Relaxed crystal structures

YInTe3 (Ama2), relaxed in r2SCAN:
{"group": "Ama2", "cell": {"a": 4.437, "b": 24.617, "c": 7.306}, "sites": [["Y", "4b", 0.25, 0.1721, 0], ["In", "4b", 0.25, 0.3737, 0.074], ["Te", "4b", 0.25, 0.0734, 0.7351], ["Te", "4b", 0.25, 0.2719, 0.2625], ["Te", "4b", 0.25, 0.3885, 0.7002]]}
